Computed properties of CdSn4S5 (R-3m)

CdSn4S5 was derived from PbSn4Te5 (R-3m; itself a constructed crystal) by replacing Te by S, then replacing Pb by Cd.

We optimised the atoms and lattice with plane-wave r2SCAN, keeping the symmetry. For comparison we relaxed it with the hybrid HSE06, PBEsol and the machine-learned potential MACE-MPA-0.

Computing times, on virtual CPUs of a shared AMD EPYC server
Method | k-points | One run
r2SCAN | 9×9×9 | 2.4 min on 1 CPU
PBEsol | 9×9×9 | 84 s on 1 CPU
r2SCAN+SOC | 9×9×9 | 71 s on 4 CPUs
HSE06 | 9×9×9 | 42 s on 16 CPUs
MACE-MPA-0 | n/a | under 1 s on 1 CPU
One run is the wall time to compute the 10-atom cell from scratch, at fixed geometry with those k-points, plus any analysis of its bands, orbitals and charges, which differs between methods.

A machine-learned potential finds that this structure, once disturbed, distorts and gains at least 24 meV per atom. The formation energy's elemental references include the S8 molecule.

The crystal is trigonal, R-3m (No. 166, hexagonal axes), with a = 4.070 Å, c = 49.593 Å. Its sites are Sn 6c (0, 0, 0.2008), 6c (0, 0, 0.3975); S 3b (0, 0, 1/2), 6c (0, 0, 0.0983), 6c (0, 0, 0.3035); Cd 3a (0, 0, 0). Cd has 6 S at 2.78 Å; Sn has 6 S at 2.90 Å.

At 0 K, r2SCAN finds it unstable, with imaginary vibration at the zone centre (down to 37i cm⁻¹), though PBEsol finds no imaginary vibration at the zone centre.

Property | r2SCAN | HSE06 | PBEsol | MACE-MPA-0
Band gap (eV) | 0.05 | 0.20 | 0.00 | n/a
Formation energy (eV/atom) | −0.467 | −0.399 | −0.477 | −0.420
Volume per atom (Å³) | 23.72 | 23.72 | 22.93 | 24.22
Bulk modulus (GPa) | n/a | n/a | n/a | 61
Highest TO phonon at Γ (cm⁻¹) | 239 | n/a | 233 | 234

The r2SCAN gap is so narrow that the bands may be crossed or inverted.